Relaxed surfaces of ScTi3N4 (R-3m)

Miller indices refer to the conventional cell with roughly a = 3.0 Å, c = 29.7 Å. A slab's termination, or an adsorbate's site, needn't be the most stable one. Unless it was free, the lattice is the bulk crystal's, which may come from another functional.

A (01-18) slab (20 N, 5 Sc and 15 Ti atoms), relaxed in r2SCAN:
40
Lattice="3.0336 0 0 0 12.1399 0 0 0 23.5944" pbc="T T F"
N 0 2.936 7.423
Sc 1.517 4.584 7.454
N 0 6.19 7.484
N 0 9.129 7.513
N 0 12.111 7.482
Ti 1.517 1.44 7.605
Ti 1.517 7.661 7.676
Ti 1.517 10.623 7.676
N 1.517 1.458 9.582
Sc 0 3.078 9.64
N 1.517 4.648 9.632
Ti 0 6.124 9.652
N 1.517 7.62 9.674
Ti 0 9.114 9.686
N 1.517 10.602 9.668
Ti 0 12.083 9.654
Sc 1.517 1.527 11.797
N 0 3.123 11.819
Ti 1.517 4.617 11.831
N 0 6.1 11.78
Ti 1.517 7.597 11.797
N 0 9.094 11.815
Ti 1.517 10.578 11.763
N 0 12.072 11.775
Ti 0 3.111 13.941
N 1.517 4.592 13.926
Ti 0 6.081 13.908
N 1.517 7.574 13.92
Ti 0 9.07 13.943
N 1.517 1.596 14.013
N 1.517 10.547 13.962
Sc 0 12.116 13.954
Ti 1.517 4.571 15.919
Ti 1.517 7.533 15.918
Ti 1.517 1.614 15.989
N 0 3.084 16.112
N 0 6.065 16.081
N 0 9.004 16.11
Sc 1.517 10.61 16.141
N 0 0.118 16.171

A (0 1 -1 11) slab (48 N, 12 Sc and 36 Ti atoms), relaxed in r2SCAN:
96
Lattice="6.0672 0 0 1.5168 13.8235 0 0 0 26.2055" pbc="T T F"
Sc 6.07 0.45 7.394
N 1.446 1.783 7.769
N 4.624 1.781 7.769
Ti 3.032 2.998 8.127
Ti 6.07 3.198 8.204
N 1.528 4.562 8.221
N 4.542 4.561 8.233
Ti 3.033 5.958 8.596
Ti 6.067 6.02 8.615
N 1.519 7.463 8.624
N 4.55 7.465 8.62
Ti 3.03 8.869 8.96
Ti 6.074 8.887 8.962
N 1.514 10.344 9.012
N 4.551 10.368 8.995
Sc 3.043 11.945 9.228
Sc 6.055 11.948 9.231
N 1.514 13.573 9.432
N 4.55 13.54 9.597
Ti 1.556 1.158 9.805
Ti 4.501 1.155 9.783
N 3.032 2.684 10.072
N 6.066 2.713 10.103
Ti 1.536 4.199 10.36
Ti 4.539 4.191 10.399
N 3.038 5.645 10.563
N 6.068 5.64 10.568
Ti 1.517 7.089 10.774
Ti 4.548 7.09 10.765
N 3.034 8.603 10.915
N 6.065 8.604 10.916
Sc 1.518 10.204 11.214
Sc 4.55 10.198 11.215
N 3.029 11.749 11.416
N 6.07 11.751 11.416
Ti 1.511 13.249 11.586
Ti 4.546 13.206 11.686
N 1.513 0.856 11.921
N 4.553 0.858 11.925
Ti 3.029 2.307 12.142
Ti 6.081 2.347 12.184
N 4.549 3.795 12.449
N 1.517 3.791 12.456
Ti 3.024 5.267 12.607
Ti 6.075 5.29 12.612
N 1.517 6.758 12.853
N 4.552 6.758 12.856
Sc 3.035 8.327 13.099
Sc 6.066 8.335 13.106
N 4.549 9.905 13.35
N 1.517 9.904 13.352
Ti 3.026 11.373 13.594
Ti 6.077 11.395 13.599
N 1.517 12.871 13.75
N 4.551 12.867 13.756
Ti 1.502 0.492 14.021
Ti 4.555 0.532 14.063
N 3.031 1.981 14.28
N 6.071 1.983 14.285
Ti 4.555 3.457 14.519
Ti 1.523 3.414 14.62
N 3.031 4.912 14.789
N 6.072 4.914 14.789
Sc 1.516 6.459 14.991
Sc 4.551 6.465 14.991
N 3.035 8.058 15.289
N 6.066 8.06 15.29
Ti 1.517 9.574 15.432
Ti 4.552 9.573 15.44
N 3.033 11.022 15.637
N 6.063 11.017 15.642
Ti 1.497 12.463 15.845
Ti 4.561 12.472 15.806
N 1.518 0.127 16.102
N 4.552 0.155 16.134
Ti 3.083 1.684 16.423
Ti 6.028 1.681 16.4
N 4.551 3.123 16.609
N 1.519 3.089 16.773
Sc 3.046 4.714 16.974
Sc 6.058 4.718 16.978
N 1.519 6.319 17.193
N 4.55 6.295 17.211
Ti 3.027 7.776 17.243
Ti 6.071 7.794 17.246
N 1.515 9.2 17.582
N 4.551 9.198 17.585
Ti 3.033 10.642 17.591
Ti 6.068 10.705 17.61
N 1.506 12.1 17.984
N 4.558 12.102 17.972
Ti 3.031 13.465 18.002
Ti 6.069 13.665 18.078
N 2.96 1.058 18.436
N 6.138 1.056 18.437
Sc 1.514 2.389 18.812
